Relaxed surfaces of TaIr (Pmma)

Miller indices refer to the conventional cell with roughly a = 13.7 Å, b = 2.8 Å, c = 4.8 Å. A slab's termination, or an adsorbate's site, needn't be the most stable one. Unless it was free, the lattice is the bulk crystal's, which may come from another functional.

A (100) slab (6 Ir and 6 Ta atoms), relaxed in RPBE:
12
Lattice="2.8903 0 0 0 4.8798 0 0 0 26.5336" pbc="T T F"
Ta 0 2.341 7.401
Ir 1.445 4.767 7.617
Ir 1.445 2.377 9.676
Ta 0 4.815 9.865
Ta 0 1.658 12.132
Ir 1.445 4.064 12.101
Ir 1.445 0.816 14.432
Ta 0 3.222 14.401
Ta 0 0.065 16.668
Ir 1.445 2.503 16.857
Ir 1.445 0.113 18.916
Ta 0 2.539 19.133

A (100) slab with H added as an adsorbate (1 H, 12 Ir and 12 Ta atoms), relaxed in RPBE with the first 16 atoms held:
25
Lattice="2.8903 4.8798 0 -2.8903 4.8798 0 0 0 26.5336" pbc="T T F"
Ta 0 2.341 6.151
Ta 0 7.221 6.151
Ir -1.445 4.767 6.367
Ir 1.445 4.767 6.367
Ir -1.445 7.257 8.426
Ir 1.445 7.257 8.426
Ta 0 4.815 8.615
Ta 0 9.695 8.615
Ta 0 1.658 10.882
Ir -1.445 4.064 10.851
Ir 1.445 4.064 10.851
Ta 0 6.537 10.882
Ta 0 3.222 13.151
Ir -1.445 5.695 13.182
Ir 1.445 5.695 13.182
Ta 0 8.102 13.151
Ta -0.004 0.041 15.431
Ta 0.004 4.92 15.431
Ir -1.445 2.518 15.58
Ir 1.445 2.459 15.592
Ir -1.445 4.477 17.73
Ir 1.445 4.607 17.681
Ta -0.009 2.15 17.849
Ta 0.009 7.03 17.849
H -1.445 5.856 18.883

A (100) slab with H added as an adsorbate (1 H, 12 Ir and 12 Ta atoms), relaxed in RPBE with the first 16 atoms held:
25
Lattice="2.8903 4.8798 0 -2.8903 4.8798 0 0 0 26.5336" pbc="T T F"
Ta 0 2.341 6.151
Ta 0 7.221 6.151
Ir -1.445 4.767 6.367
Ir 1.445 4.767 6.367
Ir -1.445 7.257 8.426
Ir 1.445 7.257 8.426
Ta 0 4.815 8.615
Ta 0 9.695 8.615
Ta 0 1.658 10.882
Ir -1.445 4.064 10.851
Ir 1.445 4.064 10.851
Ta 0 6.537 10.882
Ta 0 3.222 13.151
Ir -1.445 5.695 13.182
Ir 1.445 5.695 13.182
Ta 0 8.102 13.151
Ta 0 0.087 15.414
Ta 0 4.966 15.414
Ir -1.445 2.52 15.631
Ir 1.445 2.531 15.574
Ir 1.445 4.946 17.635
Ir -1.445 5.147 17.642
Ta -0.041 2.586 17.924
Ta 0.041 7.465 17.924
H -1.445 2.647 19.28

A (100) slab with H added as an adsorbate (1 H, 12 Ir and 12 Ta atoms), relaxed in RPBE with the first 16 atoms held:
25
Lattice="2.8903 4.8798 0 -2.8903 4.8798 0 0 0 26.5336" pbc="T T F"
Ta 0 2.341 6.151
Ta 0 7.221 6.151
Ir -1.445 4.767 6.367
Ir 1.445 4.767 6.367
Ir -1.445 7.257 8.426
Ir 1.445 7.257 8.426
Ta 0 4.815 8.615
Ta 0 9.695 8.615
Ta 0 1.658 10.882
Ir -1.445 4.064 10.851
Ir 1.445 4.064 10.851
Ta 0 6.537 10.882
Ta 0 3.222 13.151
Ir -1.445 5.695 13.182
Ir 1.445 5.695 13.182
Ta 0 8.102 13.151
Ta 0 0.111 15.419
Ta 0 4.964 15.421
Ir -1.435 2.537 15.586
Ir 1.435 2.537 15.586
Ir -1.45 5.062 17.645
Ir 1.45 5.062 17.645
Ta 0 7.474 17.806
Ta 0 2.614 18.042
H 0 2.741 19.841

A (100) slab (12 Ir and 12 Ta atoms), relaxed in RPBE with the first 16 atoms held:
24
Lattice="2.8903 4.8798 0 -2.8903 4.8798 0 0 0 26.5336" pbc="T T F"
Ta 0 2.341 6.151
Ta 0 7.221 6.151
Ir -1.445 4.767 6.367
Ir 1.445 4.767 6.367
Ir -1.445 7.257 8.426
Ir 1.445 7.257 8.426
Ta 0 4.815 8.615
Ta 0 9.695 8.615
Ta 0 1.658 10.882
Ir -1.445 4.064 10.851
Ir 1.445 4.064 10.851
Ta 0 6.537 10.882
Ta 0 3.222 13.151
Ir -1.445 5.695 13.182
Ir 1.445 5.695 13.182
Ta 0 8.102 13.151
Ta 0 0.07 15.417
Ta 0 4.949 15.417
Ir -1.445 2.509 15.598
Ir 1.445 2.506 15.597
Ir -1.445 5.02 17.666
Ir 1.445 5.023 17.666
Ta 0 2.57 17.87
Ta 0 7.449 17.87
